Relaxed point defects in S3Cd2Li2 (R-3m)

Each is one defect in a periodic cell, named by the atoms that it adds and removes. Nearby atoms may have rearranged, and its site needn't be the most stable one. Unless it was free, the lattice is the bulk crystal's, which may come from another functional.

One S vacancy (Cd14Li14S20, charge -2), relaxed in r2SCAN:
48
Lattice="7.8456 6.7945 0 -1.9614 10.1918 0 0 4.5297 9.5129" pbc="T T T"
S 1.935 3.469 0.014
S 5.982 10.154 0.003
S 2.186 10.209 0.097
Cd 4.465 16.146 0.954
Cd 4.005 9.012 1.504
Cd 0.102 9.062 1.508
Cd 5.855 12.46 1.544
Cd 0.052 2.386 1.612
Cd 2.022 5.663 1.564
Cd 1.995 12.502 1.56
S 5.882 14.788 3.014
S 1.967 7.909 3.139
S 5.939 8.015 3.068
S 0.013 11.36 3.124
S 1.892 14.709 3.135
S 0.002 4.602 3.176
S 3.965 11.387 3.167
Li 4.02 6.784 3.846
Li -0.036 6.864 3.94
Li 2.01 10.177 3.891
Li 5.891 10.247 3.93
Li 3.873 13.705 3.866
Li 5.877 16.984 3.856
Li -0.009 13.601 3.955
Li 5.896 7.951 5.533
Li 0.008 4.569 5.644
Li -0.009 11.302 5.576
Li 5.837 14.654 5.605
Li 1.839 14.79 5.629
Li 1.946 7.807 5.666
Li 3.913 11.389 5.653
S 3.982 6.867 6.311
S 1.921 10.15 6.322
S 3.833 13.65 6.327
S 5.875 16.939 6.302
S -0.082 6.761 6.437
S 5.879 10.184 6.387
S -0.069 13.538 6.425
Cd 0.019 9.022 7.912
Cd 3.875 9.03 7.919
Cd 1.898 12.533 7.915
Cd 3.849 15.834 7.868
Cd 5.831 19.133 7.867
Cd 6.108 12.227 8.275
Cd -0.596 15.343 8.806
S 3.656 11.352 9.385
S -0.133 11.342 9.469
S 3.933 18.034 9.452

One S vacancy (Cd14Li14S20, charge -1, atomic moments summing to 0.6 μB), relaxed in r2SCAN:
48
Lattice="7.8456 6.7945 0 -1.9614 10.1918 0 0 4.5297 9.5129" pbc="T T T"
S 1.941 3.479 0
S -0.041 6.821 0.017
S 1.981 10.169 0.057
Cd 6.618 6.13 0.816
Cd 3.954 9.061 1.53
Cd 0.044 2.39 1.583
Cd 2.065 5.631 1.594
Cd 1.96 12.512 1.576
Cd 5.871 12.489 1.579
Cd 0.147 8.981 1.652
S 5.976 7.987 3.02
S 0.017 11.307 3.102
S 3.941 11.348 3.128
S 5.93 14.764 3.063
S -0.004 4.575 3.161
S 2.036 7.879 3.183
S 1.862 14.66 3.19
Li 4.092 6.73 3.831
Li 3.89 13.701 3.81
Li 1.996 10.158 3.928
Li 5.889 10.223 3.909
Li 5.883 16.976 3.872
Li 0.005 6.825 3.957
Li -0.044 13.557 3.979
Li 5.925 7.96 5.528
Li -0.003 4.542 5.633
Li -0.008 11.295 5.593
Li 3.88 11.353 5.584
Li 5.868 14.695 5.555
Li 1.988 7.807 5.702
Li 1.792 14.784 5.676
S 4.022 6.855 6.319
S 3.844 13.634 6.321
S 5.886 16.945 6.345
S -0.056 6.753 6.446
S 1.934 10.163 6.382
S 5.862 10.207 6.404
S -0.095 13.53 6.484
Cd 0.007 9.027 7.925
Cd 3.912 9.009 7.93
Cd 5.728 12.534 7.864
Cd 3.823 15.879 7.918
Cd 5.834 19.13 7.918
Cd 1.929 12.457 7.969
Cd 1.207 5.192 8.694
S 3.882 11.351 9.453
S 5.92 14.708 9.477
S 3.925 18.049 9.499

One S vacancy (Cd14Li14S20, charge -3, atomic moments summing to 0.5 μB), loosely relaxed in r2SCAN:
48
Lattice="7.8456 6.7945 0 -1.9614 10.1918 0 0 4.5297 9.5129" pbc="T T T"
S 2.013 3.461 0.023
S 5.943 10.233 0.024
S 2.204 10.217 0.062
Cd 4.614 16.104 0.923
Cd 0.022 9.034 1.454
Cd 4.004 9.006 1.492
Cd 5.842 12.474 1.542
Cd 0.057 2.382 1.565
Cd 2.037 5.654 1.554
Cd 1.966 12.477 1.564
S 1.968 7.928 3.106
S 5.959 8.016 3.05
S 5.853 14.728 3.093
S 0.014 4.596 3.181
S 0.01 11.367 3.16
S 3.952 11.378 3.168
S 1.87 14.706 3.169
Li 4.027 6.788 3.83
Li -0.024 6.872 3.923
Li 1.989 10.182 3.887
Li 5.9 10.252 3.916
Li 3.839 13.683 3.884
Li 5.88 16.964 3.855
Li -0.031 13.594 3.979
Li 5.905 7.971 5.521
Li 1.961 7.835 5.633
Li -0.02 11.305 5.602
Li 3.92 11.386 5.647
Li 5.812 14.654 5.6
Li 1.816 14.797 5.643
Li 0.001 4.602 5.655
S 3.986 6.879 6.279
S 1.93 10.158 6.317
S 3.806 13.64 6.327
S 5.851 16.95 6.3
S -0.072 6.826 6.363
S 5.881 10.198 6.371
S -0.099 13.546 6.464
Cd 0.043 8.989 7.918
Cd 3.904 9.05 7.92
Cd 1.904 12.539 7.942
Cd 3.851 15.844 7.859
Cd 5.831 19.129 7.93
Cd 6.167 12.267 8.31
Cd -0.691 15.322 8.87
S -0.069 11.218 9.439
S 3.69 11.362 9.39
S 3.878 18.03 9.454

One Li vacancy (Cd14Li13S21, charge -1), loosely relaxed in r2SCAN:
48
Lattice="7.8456 6.7945 0 -1.9614 10.1918 0 0 4.5297 9.5129" pbc="T T T"
S 0.03 6.815 0.031
S 5.899 10.187 0.04
S 3.884 13.605 0.036
Cd 0.002 2.21 1.615
Cd 1.98 5.667 1.56
Cd 3.943 9.038 1.582
Cd -0.041 9.082 1.615
Cd 1.969 12.458 1.568
Cd 5.899 12.472 1.584
Cd 3.977 15.885 1.62
S 0.063 11.358 3.042
S 0.035 4.52 3.133
S 1.972 7.941 3.134
S 5.87 7.935 3.08
S 3.944 11.333 3.137
S 5.906 14.691 3.073
S 1.974 14.754 3.136
Li -0.001 6.784 3.904
Li 3.925 6.816 3.921
Li 1.974 10.206 3.904
Li 5.89 10.177 3.902
Li 0.029 13.586 3.908
Li 3.94 13.594 3.901
Li 5.989 7.847 5.513
Li -0.145 11.241 5.479
Li 5.878 14.86 5.5
Li -0.01 4.517 5.606
Li 1.946 7.927 5.608
Li 3.914 11.315 5.604
Li 1.952 14.715 5.61
S -0.039 6.79 6.373
S 3.911 6.786 6.389
S 5.864 10.143 6.373
S 1.912 10.195 6.368
S -0.018 13.549 6.373
S 3.93 13.592 6.377
S 5.866 16.976 6.566
Cd 1.961 5.658 7.93
Cd 3.924 9.052 7.933
Cd 1.942 12.441 7.93
Cd 5.872 12.474 7.925
Cd -0.005 9.064 7.981
Cd 3.92 15.848 7.996
Cd 5.876 19.241 7.97
S -0.002 4.522 9.432
S 1.945 7.944 9.475
S 3.925 11.315 9.471
S 1.978 14.704 9.482

One Cd vacancy (Cd13Li14S21, charge -2), loosely relaxed in r2SCAN:
48
Lattice="7.8456 6.7945 0 -1.9614 10.1918 0 0 4.5297 9.5129" pbc="T T T"
S -1.925 10.176 0.005
S 3.928 6.782 0.065
Cd -0.018 2.326 1.584
Cd 1.919 5.637 1.567
Cd -0.037 9.004 1.586
Cd 3.944 9.112 1.574
Cd 2.032 12.442 1.587
Cd 3.986 15.814 1.577
S 0.132 4.483 3.138
S 1.961 7.904 3.113
S 5.898 7.984 3.141
S 0.022 11.323 3.142
S 3.835 11.265 3.148
S 2.016 14.712 3.117
S 5.892 14.857 3.178
Li -0.103 6.735 3.79
Li 5.899 10.344 3.79
Li 4.039 13.521 3.795
Li 3.944 6.787 3.879
Li 1.936 10.141 3.933
Li 0.06 13.571 3.935
Li 5.882 17.053 3.952
Li 0.038 4.507 5.557
Li 1.935 7.865 5.561
Li 5.855 7.982 5.609
Li 0.008 11.312 5.637
Li 3.866 11.287 5.566
Li 1.986 14.699 5.569
Li 5.862 14.755 5.607
S -0.019 6.775 6.342
S 3.909 6.755 6.346
S 1.94 10.104 6.41
S 5.879 10.241 6.361
S 0.002 13.579 6.392
S 3.883 13.551 6.368
S 5.853 17.012 6.425
Cd 1.951 5.663 7.928
Cd 5.876 12.449 7.942
Cd -0.043 9.059 8.037
Cd 3.915 9.064 7.96
Cd 1.975 12.459 7.98
Cd 3.947 15.879 8.037
Cd 5.89 19.211 8.049
S 5.877 14.615 9.438
S 3.829 18.182 9.445
S 1.943 7.882 9.508
S 0.101 11.368 9.466
S 1.96 14.753 9.506

One interstitial S atom (Cd14Li14S22, charge -2), loosely relaxed in r2SCAN:
50
Lattice="7.8456 6.7945 0 -1.9614 10.1918 0 0 4.5297 9.5129" pbc="T T T"
S 3.924 6.797 0.002
S 1.971 3.389 0.071
S 2.037 10.084 0.098
Cd 0.107 2.249 1.538
Cd 1.939 5.609 1.497
Cd 1.982 12.521 1.504
Cd 5.92 12.537 1.545
Cd 3.913 15.796 1.511
Cd -0.029 9.055 1.575
Cd 3.898 9.009 1.752
S 6.112 7.834 2.826
S 1.732 7.721 2.931
S 3.983 11.602 2.863
S -0.022 4.459 3.147
S 0.128 11.309 3.177
S 1.965 14.789 3.164
S 5.884 14.769 3.16
Li -0.093 6.725 3.936
Li 3.885 6.888 3.906
Li 2.063 10.112 3.887
Li 5.794 10.137 3.85
Li 0.027 13.579 3.905
Li 3.917 13.674 3.918
Li 5.949 17.006 3.909
S 3.923 9.054 4.703
Li 0.075 4.577 5.58
Li 2.058 7.975 5.615
Li 5.77 8.01 5.606
Li 3.963 11.218 5.564
Li -0.047 11.302 5.6
Li 1.969 14.657 5.592
Li 5.862 14.731 5.606
S 0.007 13.541 6.35
S 3.918 13.522 6.343
S 5.762 17.007 6.325
S 0.022 6.851 6.364
S 3.872 6.554 6.645
S 6.076 10.376 6.575
S 1.764 10.264 6.666
Cd 3.943 9.113 7.794
Cd 5.909 19.254 7.925
Cd 1.94 5.586 7.952
Cd -0.1 9.069 7.954
Cd 1.984 12.505 7.996
Cd 5.902 12.508 8.013
Cd 3.912 15.786 8.006
S 5.889 14.73 9.434
S 3.856 18.229 9.413
S -0.149 11.308 9.499
S -1.794 14.729 9.497

One interstitial S atom (Cd14Li14S22, charge -1, atomic moments summing to 0.7 μB), relaxed in r2SCAN:
50
Lattice="7.8456 6.7945 0 -1.9614 10.1918 0 0 4.5297 9.5129" pbc="T T T"
S 1.996 10.135 0.03
S -1.851 10.222 0.023
S 1.968 3.393 0.06
Cd 1.945 5.616 1.51
Cd 1.966 12.498 1.525
Cd 5.921 12.523 1.533
Cd 3.922 15.82 1.529
Cd 0.072 2.269 1.553
Cd 3.902 9.041 1.559
Cd -0.037 9.061 1.55
S 1.788 7.79 2.911
S 6.001 7.907 2.908
S 3.983 11.496 2.892
S 0 4.495 3.137
S 1.976 14.772 3.148
S 5.877 14.754 3.14
S 0.092 11.316 3.163
Li -0.065 6.756 3.915
Li 3.874 6.86 3.908
Li 2.044 10.121 3.87
Li 5.861 10.193 3.907
Li 0.03 13.584 3.907
Li 3.916 13.63 3.911
Li 5.912 17.007 3.903
S 3.927 9.055 4.746
Li 0.066 4.563 5.59
Li 1.988 7.922 5.589
Li 5.803 7.995 5.639
Li -0.023 11.301 5.6
Li 3.976 11.255 5.587
Li 1.972 14.682 5.593
Li 5.858 14.724 5.596
S 5.796 16.991 6.338
S 0.003 6.826 6.366
S 3.912 13.537 6.355
S 0.012 13.554 6.363
S 3.866 6.625 6.612
S 1.852 10.208 6.587
S 6.055 10.325 6.593
Cd -0.068 9.054 7.944
Cd 3.944 9.077 7.945
Cd 1.929 5.595 7.964
Cd 1.968 12.487 7.973
Cd 5.902 12.502 7.995
Cd 3.923 15.808 7.978
Cd 5.922 19.247 7.952
S 5.885 14.725 9.44
S -0.1 11.292 9.477
S 3.924 11.322 9.506
S 3.888 18.176 9.469

One interstitial Cd atom (Cd15Li14S21, charge +2), relaxed in r2SCAN:
50
Lattice="7.8456 6.7945 0 -1.9614 10.1918 0 0 4.5297 9.5129" pbc="T T T"
S 5.904 10.197 0.065
Cd 3.9 9.074 1.4
Cd 0.014 2.28 1.497
Cd 1.987 5.625 1.486
Cd -0.041 9.081 1.499
Cd 1.945 12.444 1.495
Cd 5.949 12.492 1.537
Cd 3.947 15.82 1.528
S -0.083 11.374 3.031
S 1.993 14.631 3.022
S 0.101 4.603 3.061
S 2.028 7.989 3.141
S 5.912 14.729 3.079
S 5.86 7.93 3.163
S 3.958 11.303 3.16
Li 3.917 6.578 3.788
Li 1.79 10.33 3.783
Li 6.082 10.278 3.753
Li 0.011 6.817 3.897
Li 0.01 13.594 3.89
Li 3.957 13.605 3.896
Li 5.895 16.967 3.898
Cd 3.924 9.059 4.729
Li -0.006 4.504 5.565
Li -0.011 11.343 5.564
Li 1.933 14.702 5.568
Li 5.881 14.713 5.569
Li 1.768 7.839 5.717
Li 3.928 11.534 5.687
Li 4.091 17.979 5.692
S 3.89 6.811 6.301
S 5.822 10.13 6.319
S 1.983 10.188 6.297
S -0.098 6.717 6.401
S -0.022 13.579 6.384
S 3.897 13.679 6.436
S 5.97 16.934 6.428
Cd 1.898 5.626 7.929
Cd 1.945 12.49 7.938
Cd -0.012 9.04 7.969
Cd 5.865 12.493 7.981
Cd 3.945 15.861 7.973
Cd 5.928 19.226 7.97
Cd 3.951 9.043 8.062
S 1.949 7.922 9.399
S 3.924 11.322 9.486
S 7.782 11.293 9.481
S 0.071 11.351 9.498
S 1.924 14.769 9.496
S 3.957 18.07 9.481

S in place of one Li atom (Cd14Li13S22, charge +1), loosely relaxed in r2SCAN:
49
Lattice="7.8456 6.7945 0 -1.9614 10.1918 0 0 4.5297 9.5129" pbc="T T T"
S 2 3.395 0.006
S 5.885 10.133 0.024
S 3.941 6.819 0.062
S 7.806 6.853 0.067
Cd 3.784 9.127 1.438
Cd 3.939 15.708 1.446
Cd 5.931 12.347 1.478
Cd 0.105 2.292 1.619
Cd 1.995 5.679 1.56
Cd 2.025 12.459 1.563
Cd -0.046 9.126 1.656
S 5.953 14.487 2.887
S 0.159 11.411 3.024
S 0.104 4.548 3.114
S 2.008 7.946 3.076
S 4.019 11.227 3.099
S 2.073 14.761 3.097
S 6.018 8 3.382
Li 0.062 6.793 3.88
Li 3.941 6.798 3.912
Li 2.008 10.203 3.893
Li 3.961 13.531 3.862
Li 0.087 13.624 3.888
Li 6.002 10.327 4.009
S 5.27 16.8 4.399
Li -0.081 11.303 5.471
Li 5.846 14.629 5.538
Li 0.048 4.581 5.6
Li 1.947 7.944 5.56
Li 3.909 11.3 5.599
Li 1.979 14.717 5.567
Li 5.659 8.076 5.832
S 3.839 6.77 6.379
S -0.036 6.854 6.387
S 1.93 10.187 6.36
S -0.03 13.584 6.361
S 3.908 13.57 6.375
S 5.898 10.271 6.463
S 5.718 17.089 6.464
Cd 1.925 5.676 7.927
Cd 1.908 12.428 7.904
Cd 0.125 8.991 8.022
Cd 3.873 9.08 7.969
Cd 5.856 12.488 7.968
Cd 3.792 15.764 7.961
Cd 5.929 19.416 8.048
S -0.034 11.257 9.38
S 3.876 18.054 9.408
S 1.864 14.67 9.454

S in place of one Li atom (Cd14Li13S22, charge +3), loosely relaxed in r2SCAN:
49
Lattice="7.8456 6.7945 0 -1.9614 10.1918 0 0 4.5297 9.5129" pbc="T T T"
S -0.042 6.768 0.045
S 3.974 13.477 0.02
S 5.908 9.96 0.075
S 5.87 16.92 0.106
Cd 5.725 5.569 1.28
Cd 0.151 2.349 1.419
Cd 0.106 9.068 1.416
Cd 3.76 9.138 1.394
Cd 5.903 12.233 1.393
Cd 1.965 5.675 1.544
Cd 2.049 12.501 1.513
S 0.084 11.415 2.953
S -0.001 4.608 3.092
S 2.02 8.002 3.056
S 4.02 11.301 3.098
S 2.017 14.74 3.067
S 6.169 7.716 3.317
S 5.854 14.996 3.264
Li 0.082 6.837 3.94
Li 3.89 6.755 3.931
Li 2.005 10.249 3.891
Li 3.866 13.549 3.945
Li -0.001 13.66 3.886
Li 5.97 10.201 3.962
S 5.828 16.896 3.989
Li -0.018 4.563 5.594
Li 1.953 7.98 5.582
Li -0.051 11.35 5.577
Li 3.93 11.303 5.595
Li 1.932 14.716 5.587
Li 5.87 7.914 5.838
Li 5.857 14.685 5.828
S 3.878 6.808 6.349
S -0.012 6.812 6.408
S 1.902 10.231 6.352
S 5.879 10.176 6.435
S -0.054 13.588 6.372
S 3.881 13.574 6.389
S 5.828 16.937 6.707
Cd 1.919 5.694 7.878
Cd 3.871 9.087 7.868
Cd 1.899 12.45 7.871
Cd 5.855 12.41 7.917
Cd 3.766 15.796 7.918
Cd 0.116 9.037 7.987
Cd 5.921 19.344 8.012
S 1.89 14.767 9.423
S 2.032 7.946 9.46
S 3.863 11.349 9.495

S in place of one Li atom (Cd14Li13S22, charge -1), loosely relaxed in r2SCAN:
49
Lattice="7.8456 6.7945 0 -1.9614 10.1918 0 0 4.5297 9.5129" pbc="T T T"
S 0.103 6.845 0.082
S 5.931 10.147 0.08
S 3.815 13.648 0.073
Cd 3.873 9.056 1.516
Cd 5.892 12.418 1.487
Cd 2.021 12.479 1.549
Cd 1.985 5.676 1.551
Cd -0.07 9.057 1.639
Cd 3.941 15.873 1.614
Cd -0.025 2.226 1.65
S 5.715 7.961 2.939
S 0.147 11.402 2.892
S 5.878 14.559 2.941
S 0.04 4.501 3.128
S 1.945 7.939 3.134
S 3.94 11.322 3.124
S 1.943 14.77 3.139
Li 5.889 10.189 3.848
Li -0.004 6.763 3.858
Li 3.872 6.799 3.894
Li 1.991 10.188 3.858
Li 0.014 13.594 3.868
Li 3.898 13.582 3.854
S 5.862 17.008 5.127
Li 0.023 11.329 5.344
Li 5.816 7.927 5.356
Li 5.873 14.708 5.357
Li -0.012 4.51 5.564
Li 1.927 7.929 5.572
Li 3.917 11.318 5.575
Li 1.939 14.72 5.581
S -0.056 6.788 6.343
S 5.864 10.136 6.332
S 1.909 10.195 6.314
S -0.022 13.544 6.343
S 3.93 13.608 6.334
S 3.901 6.789 6.365
S 5.887 17 7.185
Cd 1.948 5.67 7.927
Cd 3.944 9.057 7.926
Cd 1.922 12.407 7.919
Cd 5.855 12.501 7.925
Cd 0.144 8.98 8.023
Cd 3.789 15.767 8.012
Cd 5.871 19.433 8.019
S 3.93 11.32 9.414
S 0.005 4.583 9.453
S 1.986 7.933 9.471
S 1.951 14.679 9.453

S in place of one Li atom (Cd14Li13S22, charge -3), loosely relaxed in r2SCAN:
49
Lattice="7.8456 6.7945 0 -1.9614 10.1918 0 0 4.5297 9.5129" pbc="T T T"
S -1.932 10.182 0.049
S -0.038 6.937 0.1
S 5.818 10.192 0.069
Cd -0.012 2.36 1.542
Cd 3.918 9.033 1.54
Cd 5.762 12.312 1.519
Cd 1.914 5.664 1.603
Cd 2.032 12.636 1.555
Cd 3.849 15.899 1.615
Cd -0.283 9.056 1.8
S 0.143 11.837 2.871
S 5.471 14.336 2.913
S 2.199 7.812 3.011
S 5.988 7.956 3.056
S -0.08 4.615 3.21
S 3.84 11.189 3.204
S 1.948 14.895 3.244
Li 1.752 10.136 3.645
Li -0.167 6.924 3.845
Li 1.923 3.646 3.952
Li 5.849 10.101 4.017
Li 3.672 13.447 3.989
Li 4.1 6.952 4.111
S -0.285 9.21 4.37
Li 5.647 17.249 4.376
Li 0.126 11.321 5.402
Li 1.656 8.104 5.483
Li 5.874 14.779 5.541
Li -0.075 4.545 5.623
Li 3.885 11.319 5.614
Li 1.861 14.786 5.66
S 3.663 6.819 6.449
S 5.833 10.197 6.419
S -0.086 13.561 6.362
S 3.831 13.626 6.387
S 1.981 10.328 6.535
S -0.126 6.704 6.557
S 5.69 17.039 6.753
Cd 3.881 9.067 7.858
Cd -0.083 9.155 7.911
Cd 5.792 12.415 7.907
Cd 3.708 15.936 7.921
Cd 1.882 5.684 8.008
Cd 1.88 12.508 8.044
Cd 5.827 19.315 7.977
S 1.802 8.146 9.458
S 3.977 11.349 9.487
S 1.924 14.763 9.496
S 3.698 18.189 9.494

S in place of one Li atom (Cd14Li13S22, charge +2, atomic moments summing to 0.7 μB), loosely relaxed in r2SCAN:
49
Lattice="7.8456 6.7945 0 -1.9614 10.1918 0 0 4.5297 9.5129" pbc="T T T"
S 5.834 16.944 0.034
S -0.038 6.808 0.141
S 5.877 9.934 0.125
S 3.901 13.474 0.056
Cd 5.707 5.58 1.26
Cd 3.74 9.129 1.406
Cd 5.898 12.228 1.38
Cd 0.145 2.316 1.492
Cd 0.076 9.144 1.479
Cd 1.978 5.68 1.57
Cd 2.032 12.499 1.558
S 0.148 11.44 2.946
S 0.019 4.596 3.108
S 2.052 8.012 3.089
S 4.056 11.295 3.115
S 2.032 14.784 3.095
S 5.837 14.903 3.098
S 6.111 7.718 3.217
Li 0.066 6.846 3.906
Li 3.916 6.793 3.947
Li 2.022 10.274 3.892
Li 3.901 13.548 3.917
Li 0.036 13.655 3.88
Li 5.982 10.175 3.961
S 5.602 16.716 4.015
Li -0.13 11.293 5.495
Li -0.008 4.567 5.586
Li 1.968 7.989 5.581
Li 3.956 11.306 5.595
Li 1.951 14.727 5.586
Li 5.857 14.775 5.813
Li 3.977 18.059 5.834
S 1.91 10.253 6.341
S -0.039 13.583 6.346
S -0.018 6.83 6.367
S 3.901 6.811 6.369
S 5.893 10.155 6.418
S 3.917 13.59 6.37
S 5.903 16.981 6.87
Cd 1.909 5.699 7.876
Cd 3.883 9.074 7.878
Cd 5.869 12.426 7.903
Cd 1.889 12.46 7.862
Cd 3.81 15.793 7.949
Cd 0.139 9.065 7.992
Cd 5.953 19.352 8.026
S 1.975 7.957 9.448
S 1.888 14.731 9.388
S 3.837 11.322 9.463

S in place of one Li atom (Cd14Li13S22, charge -2, atomic moments summing to 0.7 μB), loosely relaxed in r2SCAN:
49
Lattice="7.8456 6.7945 0 -1.9614 10.1918 0 0 4.5297 9.5129" pbc="T T T"
S 7.834 6.815 0.008
S 1.895 10.224 0.01
S 5.797 10.204 0.002
S 3.788 13.628 0.029
S -0.05 6.887 0.097
Cd 3.874 9.062 1.544
Cd -0.026 9.157 1.488
Cd 0.059 2.33 1.598
Cd 1.962 5.691 1.627
Cd 5.827 12.317 1.551
Cd 2.06 12.614 1.577
Cd 3.894 15.906 1.615
S 5.932 8.02 2.956
S 0.214 11.846 3.01
S 2.186 7.844 3.118
S 5.409 14.315 3.077
S -0.06 4.598 3.191
S 3.87 11.214 3.197
S 1.966 14.936 3.248
Li -0.062 6.906 3.828
Li 1.781 10.141 3.839
S -0.651 9.199 3.909
Li 1.957 3.689 3.995
Li 5.851 10.12 4.028
Li 4.126 6.974 4.116
Li 3.565 13.407 4.074
Li 5.378 17.25 4.399
Li -0.074 11.322 5.453
Li 5.819 14.738 5.547
Li -0.09 4.566 5.622
Li 1.834 7.958 5.55
Li 3.868 11.287 5.639
Li 1.873 14.814 5.693
S -0.107 6.775 6.447
S 1.872 10.241 6.378
S 5.825 10.224 6.444
S -0.086 13.61 6.408
S 3.784 6.826 6.499
S 3.8 13.601 6.452
S 5.785 17.064 6.688
Cd -0.06 9.104 7.92
Cd 3.893 9.079 7.892
Cd 5.81 12.443 7.937
Cd 1.89 5.722 7.967
Cd 1.868 12.462 7.985
Cd 3.819 15.926 7.955
Cd 5.81 19.318 7.968
S 1.826 8.087 9.481
S 3.896 11.31 9.472

S in place of one Cd atom (Cd13Li14S22, charge +2), loosely relaxed in r2SCAN:
49
Lattice="7.8456 6.7945 0 -1.9614 10.1918 0 0 4.5297 9.5129" pbc="T T T"
S 2.081 3.364 0.036
S 3.935 6.718 0.008
S 7.785 6.919 0.006
S 1.946 10.043 0.038
S -0.314 6.667 0.11
S 5.878 10.611 0.093
S 4.221 13.412 0.122
S 5.881 12.508 1.016
Cd 0.08 2.269 1.667
Cd 2.05 5.58 1.68
Cd 3.812 9.039 1.69
Cd -0.004 9.101 1.67
Cd 1.932 12.424 1.693
Cd 3.973 15.951 1.666
S 0.113 4.474 3.115
S 5.852 8.018 3.09
S 3.821 11.282 3.131
S 5.914 14.864 3.117
S 1.93 7.855 3.156
S 0.017 11.336 3.177
S 2.074 14.719 3.154
Li -0.102 6.73 3.819
Li 5.882 10.313 3.793
Li 4.072 13.54 3.806
Li 3.932 6.794 3.93
Li 5.854 17.066 3.941
Li 1.917 10.137 3.956
Li 0.08 13.6 3.962
Li 5.847 7.929 5.549
Li 3.868 11.304 5.542
Li 5.925 14.791 5.539
Li 0.041 4.496 5.553
Li 1.906 7.864 5.594
Li -0.049 11.358 5.609
Li 2.026 14.714 5.594
S -0.055 6.764 6.42
S 5.836 10.127 6.379
S 1.874 10.222 6.448
S 4.02 13.568 6.409
S 5.844 17.019 6.408
S 3.907 6.8 6.459
S 0.044 13.597 6.463
Cd 0.013 8.991 7.82
Cd 3.851 15.812 7.816
Cd 5.9 19.347 7.818
Cd 3.777 9.118 7.879
Cd 5.89 12.295 7.868
Cd 2.105 12.515 7.89
Cd 1.944 5.662 7.999

S in place of one Cd atom (Cd13Li14S22, charge +1, atomic moments summing to 0.7 μB), loosely relaxed in r2SCAN:
49
Lattice="7.8456 6.7945 0 -1.9614 10.1918 0 0 4.5297 9.5129" pbc="T T T"
S 0.033 0.147 0.03
S 2.082 3.429 0.001
S 4.078 6.762 0.017
S 2.075 10.232 0.038
S 5.881 10.573 0.1
S 4.249 13.446 0.112
S 5.66 12.354 1.101
Cd 1.932 5.63 1.589
Cd -0.046 9.025 1.6
Cd 0.07 2.262 1.678
Cd 3.817 9.021 1.674
Cd 1.917 12.402 1.671
Cd 3.97 15.927 1.668
S 0.078 4.46 3.126
S 1.92 7.846 3.14
S 5.849 8.002 3.114
S 2.027 14.698 3.104
S 3.8 11.241 3.206
S 0.008 11.303 3.159
S 5.868 14.841 3.151
Li -0.136 6.725 3.795
Li 5.871 10.286 3.838
Li 4.015 13.518 3.828
Li 3.911 6.772 3.906
Li 0.052 13.597 3.935
Li 1.883 10.096 3.952
Li 5.859 17.042 3.955
Li 0.02 4.514 5.569
Li 1.88 7.857 5.583
Li 5.847 7.918 5.571
Li 3.871 11.271 5.594
Li -0.027 11.363 5.609
Li 2.006 14.698 5.562
Li 5.88 14.771 5.582
S 3.885 6.791 6.408
S 5.869 10.096 6.435
S 1.886 10.16 6.371
S 3.947 13.531 6.431
S 0.018 13.632 6.399
S 5.846 17.007 6.422
S -0.092 6.785 6.457
Cd 3.829 15.817 7.813
Cd 0.042 9.107 7.916
Cd 3.778 9.147 7.868
Cd 5.911 12.289 7.878
Cd 6.008 19.289 7.905
Cd 1.954 5.684 7.976
Cd 2.019 12.524 7.95
S 0.182 11.475 9.423

Li in place of one S atom (Cd14Li15S20, charge +1), relaxed in r2SCAN:
49
Lattice="7.8456 6.7945 0 -1.9614 10.1918 0 0 4.5297 9.5129" pbc="T T T"
S 1.976 9.962 0.009
S 3.837 13.39 0.003
S 0.01 6.636 0.052
S 3.926 6.595 0.062
Cd 5.858 12.427 1.524
Cd 3.949 15.784 1.52
Cd 1.921 5.652 1.612
Cd 0.052 8.97 1.574
Cd 3.964 8.97 1.604
Cd 1.967 12.38 1.555
Cd 0.021 2.358 1.872
S 5.883 14.679 3.036
S 5.971 7.873 3.125
S 0.029 11.276 3.1
S 3.966 11.259 3.09
S 1.932 14.696 3.073
S -0.011 4.554 3.2
S 2.003 7.917 3.163
Li 3.888 13.54 3.829
Li 3.982 6.777 3.889
Li 1.976 10.164 3.937
Li 5.928 16.865 3.932
Li 0.016 6.805 3.957
Li 5.871 10.155 3.978
Li 0.006 13.569 3.956
Li 3.901 11.279 5.529
Li 1.893 14.722 5.51
Li 1.967 7.886 5.631
Li 5.858 14.602 5.551
Li -0.028 4.494 5.665
Li -0.074 11.307 5.688
Li 4.099 18.125 5.716
S 4.003 6.811 6.331
S 3.79 13.578 6.296
S 5.911 16.808 6.331
S -0.006 6.736 6.404
S 1.972 10.173 6.417
S 5.855 10.187 6.448
S -0.04 13.586 6.428
Cd 5.424 12.363 7.82
Cd 3.956 8.986 7.942
Cd -0.032 9.122 7.868
Cd 1.84 12.374 7.929
Cd 0.411 15.763 7.85
Cd 4.058 15.83 7.896
Cd 5.897 20.31 8.641
Li -0.038 6.403 8.699
S 1.809 7.634 9.47
S 5.914 14.403 9.476
